Relaxed surfaces of FHgBaSSeK (Pmmn)

Miller indices refer to the conventional cell with roughly a = 4.3 Å, b = 4.3 Å, c = 16.7 Å. A slab's termination, or an adsorbate's site, needn't be the most stable one. Unless it was free, the lattice is the bulk crystal's, which may come from another functional.

A (001) slab (2 Ba, 2 F, 2 Hg, 2 K, 2 S and 2 Se atoms), relaxed in r2SCAN+rVV10:
12
Lattice="4.2844 0 0 0 4.3576 0 0 0 29.7303" pbc="T T F"
K 0 2.179 7.916
Se 2.142 0 8.827
Hg 2.142 2.179 10.471
S 0 2.179 11.981
Ba 2.142 0 13.368
F 2.142 2.179 14.823
F 0 0 14.907
Ba 0 2.179 16.363
S 2.142 0 17.749
Hg 0 0 19.259
Se 0 2.179 20.904
K 2.142 0 21.814

A (114) slab (10 Ba, 10 F, 10 Hg, 10 K, 10 S and 10 Se atoms), relaxed in r2SCAN+rVV10 with the first 16 atoms held:
60
Lattice="6.111 0 0 -0.207 20.4409 0 0 0 26.5992" pbc="T T F"
K 1.502 19.632 11.341
S 4.609 14.536 11.352
K 4.764 1.159 12.809
S 1.657 6.255 12.798
Ba 4.661 11.595 12.97
Hg 0.155 4.134 13.122
Se 1.554 17.052 13.228
F 3.159 9.449 13.275
F 0.103 9.516 13.324
Se 1.709 1.913 13.371
Hg 3.107 14.83 13.477
Ba 4.713 7.369 13.629
S 1.605 12.71 13.801
K 4.609 17.805 13.79
S 4.764 4.428 15.247
K 1.554 19.774 15.258
Hg 2.13 7.736 7.928
S 1.572 9.976 7.923
Se 1.846 0.474 7.964
Se 2.424 5.299 8.103
Hg 1.48 18.525 8.327
K 5.47 5.872 8.358
F 3.082 13.147 8.448
Ba 4.371 15.24 8.358
K 4.897 0.875 8.454
F 5.868 13.227 8.501
Ba 4.551 10.996 8.738
S 1.287 16.216 8.729
K 1.826 2.911 10.228
S 4.539 8.057 10.379
Ba 1.468 13.326 10.426
Se 4.621 18.856 10.585
Se 4.896 3.718 10.835
Hg 3.233 5.878 10.79
F -0.014 11.256 10.827
F 3.076 11.339 10.887
Ba 1.555 9.182 11.204
Hg -0.098 16.696 11.158
Hg 3.36 2.269 15.441
Ba 1.708 9.783 15.395
F 0.187 7.626 15.712
F 3.276 7.708 15.772
Hg 0.029 13.087 15.809
Se 4.478 15.247 15.764
Se 4.753 0.108 16.014
Ba 1.794 5.638 16.173
S 4.835 10.907 16.22
K 1.436 16.054 16.372
S 1.975 2.748 17.87
Ba 4.823 7.969 17.861
F 3.505 5.738 18.099
K 4.476 18.089 18.145
Ba 5.002 3.725 18.241
F 0.181 5.818 18.151
K 3.904 13.093 18.241
Hg 1.782 0.44 18.272
Se 0.838 13.666 18.496
Se 1.416 18.491 18.635
S 1.691 8.988 18.676
Hg 1.132 11.229 18.671
